Relaxed surfaces of Zr6ON (R32)

Miller indices refer to the conventional cell with roughly a = 5.7 Å, c = 31.4 Å. A slab's termination, or an adsorbate's site, needn't be the most stable one. Unless it was free, the lattice is the bulk crystal's, which may come from another functional.

A (0001) slab (2 N, 2 O and 12 Zr atoms), relaxed in RPBE with the first 8 atoms held:
16
Lattice="5.6937 0 0 -2.8468 4.9309 0 0 0 24.2186" pbc="T T F"
Zr -0.922 1.72 6.312
Zr 1.818 3.272 6.312
Zr -0.896 4.87 6.312
N 0 3.287 7.603
Zr 0.861 1.644 8.877
Zr -1.854 3.363 8.877
Zr 0.993 4.855 8.877
N 0 0 10.205
Zr 1.833 0.047 11.544
Zr 4.737 1.564 11.544
Zr 1.971 3.32 11.544
O 2.847 1.644 12.813
Zr 3.858 0.048 14.113
Zr 0.96 1.566 14.113
Zr 3.723 3.317 14.113
O 0 0 15.111

A (0001) slab (2 N, 2 O and 12 Zr atoms), relaxed in RPBE with the first 8 atoms held:
16
Lattice="5.6937 0 0 -2.8468 4.9309 0 0 0 24.2186" pbc="T T F"
O 0 0 6.622
Zr 3.859 0.045 7.618
Zr 0.957 1.566 7.618
Zr 3.725 3.319 7.618
O 2.847 1.644 8.872
Zr 1.849 0.05 10.214
Zr 4.726 1.576 10.214
Zr 1.965 3.305 10.214
N 0 0 11.525
Zr 0.87 1.635 12.885
Zr -1.866 3.36 12.885
Zr 0.996 4.867 12.885
N 0 3.287 14.147
Zr -0.921 1.722 15.444
Zr 1.816 3.272 15.444
Zr -0.895 4.868 15.444

A (0001) slab with H added as an adsorbate (1 H, 6 N, 6 O and 36 Zr atoms), relaxed in RPBE with the first 24 atoms held:
49
Lattice="0 9.8617 0 -8.5405 4.9309 0 0 0 24.2186" pbc="T T F"
O 0 0 6.622
O -2.847 4.931 6.622
O -5.694 9.862 6.622
Zr -1.969 3.319 7.618
Zr -4.682 4.976 7.618
Zr -7.584 6.497 7.618
Zr -1.89 6.497 7.618
Zr -4.816 8.25 7.618
Zr -7.529 9.907 7.618
Zr -1.835 9.907 7.618
Zr -4.737 11.428 7.618
Zr -7.662 13.181 7.618
O -2.847 1.644 8.872
O -5.694 6.574 8.872
O 0 6.574 8.872
Zr -0.968 1.576 10.214
Zr -3.728 3.305 10.214
Zr -6.691 4.981 10.214
Zr -0.998 4.981 10.214
Zr -3.815 6.507 10.214
Zr -6.575 8.235 10.214
Zr -0.881 8.235 10.214
Zr -3.845 9.912 10.214
Zr -6.661 11.438 10.214
N -8.539 4.93 11.523
N -2.847 4.929 11.53
N -5.694 9.867 11.527
Zr -1.873 3.354 12.886
Zr -4.699 4.863 12.889
Zr -7.677 6.579 12.862
Zr -1.975 6.562 12.88
Zr -4.706 8.29 12.871
Zr -7.54 9.799 12.888
Zr -1.852 9.789 12.875
Zr -4.825 11.492 12.893
Zr -7.56 13.228 12.893
N -2.85 8.221 14.142
N -5.7 3.293 14.156
N -8.537 8.217 14.152
Zr -0.92 1.692 15.425
Zr -6.629 4.932 15.437
Zr -0.891 4.864 15.425
Zr -3.752 6.651 15.439
Zr -6.697 8.186 15.436
Zr -1.04 8.187 15.447
Zr -3.759 9.808 15.437
Zr -3.906 3.292 15.462
Zr -6.622 11.615 15.467
H -7.62 6.597 16.46

A (0001) slab with H added as an adsorbate (1 H, 6 N, 6 O and 36 Zr atoms), relaxed in RPBE with the first 24 atoms held:
49
Lattice="0 9.8617 0 -8.5405 4.9309 0 0 0 24.2186" pbc="T T F"
O 0 0 6.622
O -2.847 4.931 6.622
O -5.694 9.862 6.622
Zr -1.969 3.319 7.618
Zr -4.682 4.976 7.618
Zr -7.584 6.497 7.618
Zr -1.89 6.497 7.618
Zr -4.816 8.25 7.618
Zr -7.529 9.907 7.618
Zr -1.835 9.907 7.618
Zr -4.737 11.428 7.618
Zr -7.662 13.181 7.618
O -2.847 1.644 8.872
O -5.694 6.574 8.872
O 0 6.574 8.872
Zr -0.968 1.576 10.214
Zr -3.728 3.305 10.214
Zr -6.691 4.981 10.214
Zr -0.998 4.981 10.214
Zr -3.815 6.507 10.214
Zr -6.575 8.235 10.214
Zr -0.881 8.235 10.214
Zr -3.845 9.912 10.214
Zr -6.661 11.438 10.214
N -8.537 4.935 11.525
N -2.852 4.932 11.525
N -5.692 9.856 11.525
Zr -1.872 3.368 12.894
Zr -4.703 4.861 12.875
Zr -7.672 6.573 12.874
Zr -1.976 6.564 12.877
Zr -4.706 8.288 12.875
Zr -7.543 9.799 12.878
Zr -1.84 9.798 12.894
Zr -4.827 11.486 12.895
Zr -7.561 13.222 12.877
N -0.006 3.29 14.149
N -2.842 8.222 14.148
N -5.693 13.142 14.149
Zr -0.918 1.721 15.448
Zr -3.878 3.275 15.448
Zr -6.601 4.902 15.409
Zr -3.793 6.626 15.41
Zr -6.688 8.195 15.41
Zr -3.744 9.797 15.447
Zr -0.839 4.885 15.453
Zr -1.043 8.146 15.453
Zr -6.658 11.622 15.453
H -0.001 6.575 16.485

A (0001) slab with H added as an adsorbate (1 H, 6 N, 6 O and 36 Zr atoms), relaxed in RPBE with the first 24 atoms held:
49
Lattice="0 9.8617 0 -8.5405 4.9309 0 0 0 24.2186" pbc="T T F"
O 0 0 6.622
O -2.847 4.931 6.622
O -5.694 9.862 6.622
Zr -1.969 3.319 7.618
Zr -4.682 4.976 7.618
Zr -7.584 6.497 7.618
Zr -1.89 6.497 7.618
Zr -4.816 8.25 7.618
Zr -7.529 9.907 7.618
Zr -1.835 9.907 7.618
Zr -4.737 11.428 7.618
Zr -7.662 13.181 7.618
O -2.847 1.644 8.872
O -5.694 6.574 8.872
O 0 6.574 8.872
Zr -0.968 1.576 10.214
Zr -3.728 3.305 10.214
Zr -6.691 4.981 10.214
Zr -0.998 4.981 10.214
Zr -3.815 6.507 10.214
Zr -6.575 8.235 10.214
Zr -0.881 8.235 10.214
Zr -3.845 9.912 10.214
Zr -6.661 11.438 10.214
N -0.001 0.001 11.527
N -2.845 4.932 11.527
N -5.694 9.86 11.527
Zr -1.863 3.359 12.871
Zr -4.694 4.866 12.891
Zr -7.671 6.569 12.871
Zr -1.975 6.566 12.885
Zr -4.713 8.289 12.885
Zr -7.547 9.795 12.871
Zr -1.852 9.799 12.885
Zr -4.826 11.494 12.891
Zr -7.561 13.225 12.891
N -5.694 3.287 14.132
N 0 3.287 14.134
N -2.847 8.218 14.149
Zr -0.913 1.716 15.434
Zr -0.904 4.863 15.434
Zr -3.765 6.649 15.443
Zr -6.724 8.213 15.434
Zr -1.029 8.207 15.443
Zr -3.747 9.798 15.443
Zr -3.893 3.262 15.469
Zr -6.572 4.859 15.469
Zr -6.616 11.603 15.469
H -5.694 3.287 16.683

A (0001) slab with S added as an adsorbate (6 N, 6 O, 1 S and 36 Zr atoms), relaxed in RPBE with the first 24 atoms held:
49
Lattice="0 9.8617 0 -8.5405 4.9309 0 0 0 24.2186" pbc="T T F"
O 0 0 6.622
O -2.847 4.931 6.622
O -5.694 9.862 6.622
Zr -1.969 3.319 7.618
Zr -4.682 4.976 7.618
Zr -7.584 6.497 7.618
Zr -1.89 6.497 7.618
Zr -4.816 8.25 7.618
Zr -7.529 9.907 7.618
Zr -1.835 9.907 7.618
Zr -4.737 11.428 7.618
Zr -7.662 13.181 7.618
O -2.847 1.644 8.872
O -5.694 6.574 8.872
O 0 6.574 8.872
Zr -0.968 1.576 10.214
Zr -3.728 3.305 10.214
Zr -6.691 4.981 10.214
Zr -0.998 4.981 10.214
Zr -3.815 6.507 10.214
Zr -6.575 8.235 10.214
Zr -0.881 8.235 10.214
Zr -3.845 9.912 10.214
Zr -6.661 11.438 10.214
N -2.851 4.939 11.522
N -5.689 9.859 11.523
N -8.534 14.787 11.527
Zr -7.55 9.799 12.847
Zr -1.86 3.357 12.852
Zr -4.689 4.851 12.897
Zr -7.667 6.566 12.872
Zr -1.983 6.568 12.884
Zr -4.718 8.295 12.893
Zr -1.852 9.8 12.889
Zr -4.836 11.497 12.895
Zr -7.562 13.204 12.888
N -0.01 3.311 14.125
N -2.858 8.228 14.154
N -5.689 13.143 14.179
Zr -0.9 1.74 15.425
Zr -6.605 4.907 15.398
Zr -0.934 4.897 15.411
Zr -6.745 8.231 15.414
Zr -3.864 3.29 15.511
Zr -3.766 6.668 15.458
Zr -1.05 8.222 15.458
Zr -3.748 9.825 15.511
Zr -6.653 11.611 15.513
S -4.771 11.478 17.235

A (0001) slab with S added as an adsorbate (6 N, 6 O, 1 S and 36 Zr atoms), relaxed in RPBE with the first 24 atoms held:
49
Lattice="0 9.8617 0 -8.5405 4.9309 0 0 0 24.2186" pbc="T T F"
O 0 0 6.622
O -2.847 4.931 6.622
O -5.694 9.862 6.622
Zr -1.969 3.319 7.618
Zr -4.682 4.976 7.618
Zr -7.584 6.497 7.618
Zr -1.89 6.497 7.618
Zr -4.816 8.25 7.618
Zr -7.529 9.907 7.618
Zr -1.835 9.907 7.618
Zr -4.737 11.428 7.618
Zr -7.662 13.181 7.618
O -2.847 1.644 8.872
O -5.694 6.574 8.872
O 0 6.574 8.872
Zr -0.968 1.576 10.214
Zr -3.728 3.305 10.214
Zr -6.691 4.981 10.214
Zr -0.998 4.981 10.214
Zr -3.815 6.507 10.214
Zr -6.575 8.235 10.214
Zr -0.881 8.235 10.214
Zr -3.845 9.912 10.214
Zr -6.661 11.438 10.214
N -2.842 4.931 11.526
N -5.696 9.866 11.526
N -0.003 9.858 11.526
Zr -1.869 3.351 12.888
Zr -4.692 4.867 12.888
Zr -7.674 6.561 12.888
Zr -1.986 6.569 12.874
Zr -4.716 8.296 12.888
Zr -7.543 9.788 12.874
Zr -1.857 9.805 12.887
Zr -4.815 11.498 12.888
Zr -7.552 13.228 12.874
N -5.69 3.292 14.147
N -8.538 8.212 14.147
N -2.853 8.219 14.146
Zr -6.597 4.878 15.445
Zr -0.903 4.91 15.402
Zr -3.772 6.641 15.446
Zr -6.712 8.205 15.446
Zr -0.989 8.188 15.401
Zr -6.648 11.555 15.402
Zr -0.916 1.748 15.498
Zr -3.904 3.264 15.499
Zr -3.721 9.78 15.498
S -2.847 1.644 17.201

A (11-26) slab (8 N, 8 O and 48 Zr atoms), relaxed in RPBE with the first 32 atoms held:
64
Lattice="9.8617 0 0 3.2872 11.9976 0 0 0 24.0216" pbc="T T F"
O 1.644 4.019 6.565
N 6.613 9.896 7.083
N 9.815 0.454 7.347
Zr 1.485 2.066 7.276
O 4.936 6.337 7.312
Zr 6.548 7.912 7.315
Zr 9.924 8.025 7.427
Zr 4.88 2.037 7.453
Zr 8.213 1.952 7.46
Zr 3.269 7.971 7.473
Zr 3.256 4.819 7.648
Zr 9.899 4.776 7.73
Zr 4.86 10.853 7.698
Zr 6.448 4.738 7.803
Zr 11.624 10.765 7.776
Zr 8.271 10.895 7.764
O 6.574 2.737 8.764
N 11.505 8.721 8.756
Zr 6.507 0.664 9.781
Zr 9.912 0.679 9.755
Zr 4.998 6.686 9.793
Zr 11.456 6.7 9.767
Zr 3.305 0.623 9.857
Zr 8.201 6.645 9.869
O 9.862 5.046 10.008
N 8.218 11.059 10.016
Zr 9.862 9.482 10.144
Zr 1.608 3.431 10.239
Zr 4.966 3.431 10.239
Zr 8.218 3.461 10.185
Zr 3.211 9.419 10.26
Zr 6.65 9.419 10.26
O 1.624 1.389 11.245
N 6.568 7.382 11.248
Zr 9.926 5.313 12.305
Zr 6.508 5.355 12.282
Zr 4.861 11.314 12.27
Zr 8.272 11.307 12.259
Zr 3.269 5.285 12.401
Zr 11.525 11.266 12.384
O 4.927 3.699 12.528
N 3.306 9.705 12.542
Zr 3.259 2.089 12.746
Zr 9.889 2.087 12.733
Zr 4.926 8.101 12.687
Zr 8.139 8.056 12.744
Zr 6.505 2.083 12.767
Zr 11.566 8.079 12.79
O 6.569 0.01 13.763
N 11.487 5.996 13.77
Zr 8.245 3.991 14.697
Zr 6.689 9.94 14.741
Zr 3.317 9.971 14.738
Zr 1.516 3.979 14.753
Zr 4.936 3.966 14.78
Zr 9.718 9.934 14.754
Zr 1.568 0.706 15.063
Zr 4.911 0.692 15.149
Zr 8.193 0.785 15.074
Zr 3.24 6.652 15.137
Zr 6.622 6.765 15.117
Zr 9.855 6.761 15.102
O 9.819 2.316 15.197
N 8.217 8.316 15.174

A (11-26) slab (8 N, 8 O and 48 Zr atoms), relaxed in RPBE with the first 32 atoms held:
64
Lattice="9.8617 0 0 3.2872 11.9976 0 0 0 24.0216" pbc="T T F"
O 9.838 2.318 6.329
N 8.229 8.323 6.342
Zr 4.922 0.706 6.383
Zr 3.264 6.658 6.407
Zr 6.637 6.764 6.407
Zr 9.874 6.77 6.421
Zr 1.593 0.716 6.453
Zr 8.206 0.782 6.455
Zr 1.532 3.984 6.786
Zr 4.945 3.966 6.76
Zr 8.259 3.993 6.83
Zr 6.689 9.944 6.776
Zr 9.725 9.945 6.772
Zr 3.313 9.975 6.795
O 6.578 0.016 7.767
N 11.499 6 7.759
Zr 3.287 2.11 8.831
Zr 6.539 2.08 8.776
Zr 9.897 2.08 8.776
Zr 8.142 8.068 8.756
Zr 11.581 8.068 8.756
Zr 4.931 8.131 8.872
O 4.931 3.695 9.007
N 3.287 9.708 9
Zr 3.27 5.294 9.146
Zr 6.525 5.349 9.249
Zr 9.929 5.335 9.222
Zr 4.864 11.311 9.235
Zr 11.523 11.27 9.159
Zr 8.268 11.325 9.261
O 1.644 1.386 10.252
N 6.574 7.37 10.26
Zr 1.587 3.412 11.276
Zr 4.943 3.463 11.271
Zr 8.217 3.483 11.315
Zr 6.672 9.403 11.295
Zr 3.224 9.457 11.251
Zr 9.886 9.465 11.38
O 9.859 5.04 11.537
N 8.208 11.046 11.532
Zr 3.339 0.673 11.705
Zr 6.535 0.652 11.716
Zr 8.218 6.664 11.703
Zr 9.914 0.667 11.75
Zr 11.498 6.646 11.778
Zr 5.03 6.674 11.756
O 6.572 2.739 12.699
N 11.562 8.729 12.738
Zr 6.457 4.723 13.72
Zr 11.646 10.769 13.742
Zr 9.91 4.758 13.807
Zr 4.875 10.856 13.822
Zr 8.319 10.897 13.761
Zr 3.275 4.825 13.885
Zr 8.224 1.961 14.031
Zr 3.31 7.984 14.041
Zr 4.929 2.038 14.068
Zr 9.992 8.024 14.095
N 9.828 0.46 14.168
Zr 1.501 2.055 14.243
O 4.963 6.334 14.231
Zr 6.588 7.899 14.219
N 6.642 9.894 14.378
O 1.664 4.01 14.958

A (11-26) slab with H added as an adsorbate (1 H, 8 N, 8 O and 48 Zr atoms), relaxed in RPBE with the first 32 atoms held:
65
Lattice="9.8617 0 0 3.2872 11.9976 0 0 0 24.0216" pbc="T T F"
O 1.644 4.019 6.565
N 6.613 9.896 7.083
N 9.815 0.454 7.347
Zr 1.485 2.066 7.276
O 4.936 6.337 7.312
Zr 6.548 7.912 7.315
Zr 9.924 8.025 7.427
Zr 4.88 2.037 7.453
Zr 8.213 1.952 7.46
Zr 3.269 7.971 7.473
Zr 3.256 4.819 7.648
Zr 9.899 4.776 7.73
Zr 4.86 10.853 7.698
Zr 6.448 4.738 7.803
Zr 11.624 10.765 7.776
Zr 8.271 10.895 7.764
O 6.574 2.737 8.764
N 11.505 8.721 8.756
Zr 6.507 0.664 9.781
Zr 9.912 0.679 9.755
Zr 4.998 6.686 9.793
Zr 11.456 6.7 9.767
Zr 3.305 0.623 9.857
Zr 8.201 6.645 9.869
O 9.862 5.046 10.008
N 8.218 11.059 10.016
Zr 9.862 9.482 10.144
Zr 1.608 3.431 10.239
Zr 4.966 3.431 10.239
Zr 8.218 3.461 10.185
Zr 3.211 9.419 10.26
Zr 6.65 9.419 10.26
O 1.624 1.388 11.246
N 6.566 7.383 11.251
Zr 9.933 5.317 12.302
Zr 6.506 5.358 12.289
Zr 4.864 11.312 12.271
Zr 8.269 11.301 12.26
Zr 3.266 5.284 12.39
Zr 11.525 11.264 12.387
O 4.923 3.69 12.533
N 3.306 9.704 12.541
Zr 3.258 2.093 12.744
Zr 9.89 2.083 12.734
Zr 4.925 8.104 12.689
Zr 8.143 8.05 12.746
Zr 6.509 2.078 12.756
Zr 11.562 8.082 12.784
O 6.566 0.011 13.765
N 11.491 6.005 13.778
Zr 1.509 3.969 14.742
Zr 8.245 4.006 14.672
Zr 6.685 9.935 14.741
Zr 3.312 9.964 14.738
Zr 4.955 3.984 14.767
Zr 9.718 9.936 14.754
Zr 1.562 0.703 15.062
Zr 4.905 0.698 15.15
Zr 8.184 0.799 15.073
Zr 3.256 6.644 15.115
Zr 9.857 6.755 15.107
O 9.814 2.323 15.194
Zr 6.615 6.783 15.157
N 8.226 8.304 15.168
H 4.966 5.726 16.052

A (11-26) slab with H added as an adsorbate (1 H, 8 N, 8 O and 48 Zr atoms), relaxed in RPBE with the first 32 atoms held:
65
Lattice="9.8617 0 0 3.2872 11.9976 0 0 0 24.0216" pbc="T T F"
O 9.838 2.318 6.329
N 8.229 8.323 6.342
Zr 4.922 0.706 6.383
Zr 3.264 6.658 6.407
Zr 6.637 6.764 6.407
Zr 9.874 6.77 6.421
Zr 1.593 0.716 6.453
Zr 8.206 0.782 6.455
Zr 1.532 3.984 6.786
Zr 4.945 3.966 6.76
Zr 8.259 3.993 6.83
Zr 6.689 9.944 6.776
Zr 9.725 9.945 6.772
Zr 3.313 9.975 6.795
O 6.578 0.016 7.767
N 11.499 6 7.759
Zr 3.287 2.11 8.831
Zr 6.539 2.08 8.776
Zr 9.897 2.08 8.776
Zr 8.142 8.068 8.756
Zr 11.581 8.068 8.756
Zr 4.931 8.131 8.872
O 4.931 3.695 9.007
N 3.287 9.708 9
Zr 3.27 5.294 9.146
Zr 6.525 5.349 9.249
Zr 9.929 5.335 9.222
Zr 4.864 11.311 9.235
Zr 11.523 11.27 9.159
Zr 8.268 11.325 9.261
O 1.644 1.386 10.252
N 6.574 7.37 10.26
Zr 1.595 3.412 11.274
Zr 4.935 3.465 11.273
Zr 8.219 3.479 11.328
Zr 3.213 9.447 11.252
Zr 6.675 9.393 11.385
Zr 9.89 9.465 11.354
O 9.86 5.034 11.536
N 8.214 11.062 11.519
Zr 3.341 0.691 11.667
Zr 6.541 0.672 11.711
Zr 9.914 0.678 11.738
Zr 8.205 6.639 11.712
Zr 5.01 6.665 11.74
Zr 11.484 6.65 11.782
O 6.568 2.748 12.675
N 11.54 8.726 12.739
Zr 6.462 4.699 13.746
Zr 11.621 10.769 13.716
Zr 8.349 10.896 13.72
Zr 9.91 4.731 13.808
Zr 4.789 10.839 13.802
Zr 3.276 4.814 13.887
N 6.615 9.84 13.887
Zr 3.286 7.976 14.047
Zr 4.941 2.035 14.075
Zr 8.205 1.956 14.086
Zr 9.952 8.018 14.08
N 9.804 0.476 14.164
Zr 1.497 2.045 14.242
O 4.936 6.309 14.225
Zr 6.563 7.855 14.177
O 1.671 3.994 14.969
H 6.578 2.949 15.149

A (11-26) slab with S added as an adsorbate (8 N, 8 O, 1 S and 48 Zr atoms), relaxed in RPBE with the first 32 atoms held:
65
Lattice="9.8617 0 0 3.2872 11.9976 0 0 0 24.0216" pbc="T T F"
O 1.644 4.019 6.565
N 6.613 9.896 7.083
N 9.815 0.454 7.347
Zr 1.485 2.066 7.276
O 4.936 6.337 7.312
Zr 6.548 7.912 7.315
Zr 9.924 8.025 7.427
Zr 4.88 2.037 7.453
Zr 8.213 1.952 7.46
Zr 3.269 7.971 7.473
Zr 3.256 4.819 7.648
Zr 9.899 4.776 7.73
Zr 4.86 10.853 7.698
Zr 6.448 4.738 7.803
Zr 11.624 10.765 7.776
Zr 8.271 10.895 7.764
O 6.574 2.737 8.764
N 11.505 8.721 8.756
Zr 6.507 0.664 9.781
Zr 9.912 0.679 9.755
Zr 4.998 6.686 9.793
Zr 11.456 6.7 9.767
Zr 3.305 0.623 9.857
Zr 8.201 6.645 9.869
O 9.862 5.046 10.008
N 8.218 11.059 10.016
Zr 9.862 9.482 10.144
Zr 1.608 3.431 10.239
Zr 4.966 3.431 10.239
Zr 8.218 3.461 10.185
Zr 3.211 9.419 10.26
Zr 6.65 9.419 10.26
O 1.626 1.387 11.244
N 6.56 7.379 11.259
Zr 9.922 5.311 12.29
Zr 6.511 5.352 12.3
Zr 4.862 11.311 12.266
Zr 8.275 11.31 12.251
Zr 3.271 5.286 12.419
Zr 11.525 11.268 12.373
O 4.927 3.683 12.542
N 3.303 9.708 12.542
Zr 3.256 2.091 12.738
Zr 9.891 2.081 12.733
Zr 4.921 8.102 12.705
Zr 8.135 8.06 12.743
Zr 6.515 2.079 12.76
Zr 11.56 8.084 12.785
O 6.57 0.012 13.759
N 11.472 6.004 13.758
Zr 1.487 3.982 14.729
Zr 8.277 4.006 14.665
Zr 9.736 9.936 14.744
Zr 3.304 9.981 14.733
Zr 6.695 9.963 14.726
Zr 4.934 3.958 14.791
Zr 1.573 0.711 15.058
Zr 4.912 0.678 15.142
Zr 8.195 0.789 15.065
Zr 9.828 6.749 15.096
O 9.823 2.314 15.199
Zr 3.158 6.676 15.202
Zr 6.63 6.818 15.198
N 8.229 8.34 15.165
S 4.957 5.673 16.739

A (11-26) slab with S added as an adsorbate (8 N, 8 O, 1 S and 48 Zr atoms), relaxed in RPBE with the first 32 atoms held:
65
Lattice="9.8617 0 0 3.2872 11.9976 0 0 0 24.0216" pbc="T T F"
O 9.838 2.318 6.329
N 8.229 8.323 6.342
Zr 4.922 0.706 6.383
Zr 3.264 6.658 6.407
Zr 6.637 6.764 6.407
Zr 9.874 6.77 6.421
Zr 1.593 0.716 6.453
Zr 8.206 0.782 6.455
Zr 1.532 3.984 6.786
Zr 4.945 3.966 6.76
Zr 8.259 3.993 6.83
Zr 6.689 9.944 6.776
Zr 9.725 9.945 6.772
Zr 3.313 9.975 6.795
O 6.578 0.016 7.767
N 11.499 6 7.759
Zr 3.287 2.11 8.831
Zr 6.539 2.08 8.776
Zr 9.897 2.08 8.776
Zr 8.142 8.068 8.756
Zr 11.581 8.068 8.756
Zr 4.931 8.131 8.872
O 4.931 3.695 9.007
N 3.287 9.708 9
Zr 3.27 5.294 9.146
Zr 6.525 5.349 9.249
Zr 9.929 5.335 9.222
Zr 4.864 11.311 9.235
Zr 11.523 11.27 9.159
Zr 8.268 11.325 9.261
O 1.644 1.386 10.252
N 6.574 7.37 10.26
Zr 1.597 3.413 11.251
Zr 4.95 3.463 11.273
Zr 8.202 3.48 11.32
Zr 6.675 9.407 11.268
Zr 3.225 9.453 11.252
Zr 9.869 9.467 11.37
O 9.85 5.027 11.54
N 8.203 11.051 11.533
Zr 3.338 0.671 11.711
Zr 6.529 0.65 11.719
Zr 9.912 0.681 11.745
Zr 8.191 6.636 11.693
Zr 5.007 6.697 11.761
Zr 11.478 6.65 11.791
O 6.574 2.759 12.71
N 11.532 8.742 12.725
Zr 11.625 10.78 13.731
Zr 6.474 4.745 13.78
Zr 9.956 4.694 13.803
Zr 3.302 4.802 13.842
Zr 4.854 10.864 13.813
Zr 8.274 10.893 13.776
Zr 8.24 1.956 14.023
Zr 3.257 7.988 14.046
Zr 4.961 2.033 14.083
Zr 9.968 8.066 14.112
N 9.825 0.457 14.163
O 4.875 6.367 14.21
Zr 1.533 2.015 14.252
Zr 6.484 7.959 14.293
N 6.594 9.952 14.499
O 1.718 3.958 14.954
S 8.262 6.261 15.035

A (0001) slab with CO added as an adsorbate (1 C, 6 N, 7 O and 36 Zr atoms), relaxed in RPBE with the first 24 atoms held:
50
Lattice="0 9.8617 0 -8.5405 4.9309 0 0 0 24.2186" pbc="T T F"
O 0 0 6.622
O -2.847 4.931 6.622
O -5.694 9.862 6.622
Zr -1.969 3.319 7.618
Zr -4.682 4.976 7.618
Zr -7.584 6.497 7.618
Zr -1.89 6.497 7.618
Zr -4.816 8.25 7.618
Zr -7.529 9.907 7.618
Zr -1.835 9.907 7.618
Zr -4.737 11.428 7.618
Zr -7.662 13.181 7.618
O -2.847 1.644 8.872
O -5.694 6.574 8.872
O 0 6.574 8.872
Zr -0.968 1.576 10.214
Zr -3.728 3.305 10.214
Zr -6.691 4.981 10.214
Zr -0.998 4.981 10.214
Zr -3.815 6.507 10.214
Zr -6.575 8.235 10.214
Zr -0.881 8.235 10.214
Zr -3.845 9.912 10.214
Zr -6.661 11.438 10.214
N -2.831 4.95 11.527
N -0.011 9.85 11.52
N -5.687 9.871 11.521
Zr -7.696 6.568 12.841
Zr -4.712 8.27 12.846
Zr -1.872 3.378 12.857
Zr -4.685 4.876 12.885
Zr -1.943 6.589 12.907
Zr -7.505 9.764 12.926
Zr -1.87 9.788 12.865
Zr -4.806 11.506 12.862
Zr -7.57 13.22 12.881
N -5.685 3.287 14.12
N -0.008 3.266 14.173
N -2.85 8.23 14.167
Zr -1.069 1.763 15.44
Zr -0.944 4.919 15.393
Zr -3.737 6.666 15.447
Zr -3.905 9.804 15.379
Zr -6.641 11.544 15.389
Zr -3.918 3.249 15.497
Zr -6.604 4.797 15.481
Zr -1.041 8.42 15.519
Zr -6.839 8.019 15.637
C -7.763 6.389 16.628
O -8.476 5.185 16.747

A (0001) slab with CO added as an adsorbate (1 C, 6 N, 7 O and 36 Zr atoms), relaxed in RPBE with the first 24 atoms held:
50
Lattice="0 9.8617 0 -8.5405 4.9309 0 0 0 24.2186" pbc="T T F"
O 0 0 6.622
O -2.847 4.931 6.622
O -5.694 9.862 6.622
Zr -1.969 3.319 7.618
Zr -4.682 4.976 7.618
Zr -7.584 6.497 7.618
Zr -1.89 6.497 7.618
Zr -4.816 8.25 7.618
Zr -7.529 9.907 7.618
Zr -1.835 9.907 7.618
Zr -4.737 11.428 7.618
Zr -7.662 13.181 7.618
O -2.847 1.644 8.872
O -5.694 6.574 8.872
O 0 6.574 8.872
Zr -0.968 1.576 10.214
Zr -3.728 3.305 10.214
Zr -6.691 4.981 10.214
Zr -0.998 4.981 10.214
Zr -3.815 6.507 10.214
Zr -6.575 8.235 10.214
Zr -0.881 8.235 10.214
Zr -3.845 9.912 10.214
Zr -6.661 11.438 10.214
N -2.868 4.935 11.529
N -5.699 9.866 11.522
N -8.537 14.784 11.516
Zr -1.874 3.367 12.88
Zr -4.731 4.873 12.91
Zr -7.665 6.567 12.851
Zr -1.982 6.555 12.869
Zr -4.705 8.336 12.917
Zr -7.562 9.811 12.863
Zr -1.833 9.769 12.882
Zr -4.79 11.483 12.859
Zr -7.526 13.21 12.868
N -8.534 8.207 14.122
N -2.829 8.207 14.158
N -5.71 13.145 14.175
Zr -3.911 3.243 15.418
Zr -3.773 6.636 15.405
Zr -6.658 8.189 15.376
Zr -6.544 11.436 15.386
Zr -0.857 1.683 15.457
Zr -0.841 4.817 15.485
Zr -0.958 8.097 15.467
Zr -6.823 4.763 15.633
Zr -3.49 9.786 15.621
C -0.142 9.797 16.681
O -1.544 9.812 16.847

A (11-26) slab with CO added as an adsorbate (1 C, 8 N, 9 O and 48 Zr atoms), relaxed in RPBE with the first 32 atoms held:
66
Lattice="9.8617 0 0 3.2872 11.9976 0 0 0 24.0216" pbc="T T F"
O 1.644 4.019 6.565
N 6.613 9.896 7.083
N 9.815 0.454 7.347
Zr 1.485 2.066 7.276
O 4.936 6.337 7.312
Zr 6.548 7.912 7.315
Zr 9.924 8.025 7.427
Zr 4.88 2.037 7.453
Zr 8.213 1.952 7.46
Zr 3.269 7.971 7.473
Zr 3.256 4.819 7.648
Zr 9.899 4.776 7.73
Zr 4.86 10.853 7.698
Zr 6.448 4.738 7.803
Zr 11.624 10.765 7.776
Zr 8.271 10.895 7.764
O 6.574 2.737 8.764
N 11.505 8.721 8.756
Zr 6.507 0.664 9.781
Zr 9.912 0.679 9.755
Zr 4.998 6.686 9.793
Zr 11.456 6.7 9.767
Zr 3.305 0.623 9.857
Zr 8.201 6.645 9.869
O 9.862 5.046 10.008
N 8.218 11.059 10.016
Zr 9.862 9.482 10.144
Zr 1.608 3.431 10.239
Zr 4.966 3.431 10.239
Zr 8.218 3.461 10.185
Zr 3.211 9.419 10.26
Zr 6.65 9.419 10.26
O 1.63 1.393 11.235
N 6.553 7.386 11.27
Zr 9.921 5.318 12.299
Zr 6.49 5.361 12.303
Zr 4.852 11.333 12.263
Zr 8.276 11.314 12.257
Zr 3.26 5.274 12.375
Zr 11.541 11.271 12.401
O 4.927 3.694 12.515
N 3.32 9.719 12.562
Zr 3.275 2.082 12.735
Zr 9.903 2.091 12.727
Zr 4.928 8.12 12.745
Zr 8.159 8.056 12.745
Zr 6.522 2.088 12.75
Zr 11.564 8.079 12.797
O 6.568 0.022 13.758
N 1.655 5.983 13.783
Zr 1.525 3.966 14.738
Zr 8.266 3.972 14.671
Zr 6.661 9.933 14.738
Zr 9.713 9.96 14.743
Zr 4.948 3.9 14.756
Zr 3.347 9.931 14.804
Zr 1.599 0.745 15.034
Zr 8.194 0.817 15.065
Zr 3.302 6.718 15.124
Zr 9.873 6.745 15.074
Zr 4.947 0.733 15.167
O 9.841 2.324 15.199
Zr 6.685 6.823 15.222
C 5.033 8.309 15.19
N 8.253 8.325 15.172
O 3.945 8.447 16.21
